Relaxed structures: CoSn with Zn on 5 of 12 Co sites

The cell and atoms relaxed within their starting symmetry. The learned potential PET-MAD chose the sites of any additives.

The crystal (Co7Sn12Zn5), relaxed in r2SCAN:
{"group": "C2/m", "cell": {"a": 10.986, "b": 8.98, "c": 10.46, "beta": 118.91}, "sites": [["Co", "2a", 0, 0, 0], ["Co", "4i", 0.0041, 0, 0.2618], ["Co", "4i", 0.2162, 0.5, 0.2349], ["Co", "4i", 0.2221, 0.5, 0.7414], ["Sn", "4i", 0.2285, 0, 0.9849], ["Sn", "4i", 0.2444, 0, 0.4927], ["Sn", "8j", 0.094, 0.2253, 0.1732], ["Sn", "8j", 0.0997, 0.2359, 0.6797], ["Zn", "2b", 0, 0.5, 0], ["Zn", "2c", 0, 0, 0.5], ["Zn", "2d", 0, 0.5, 0.5], ["Zn", "4i", 0.0035, 0.5, 0.7553]]}
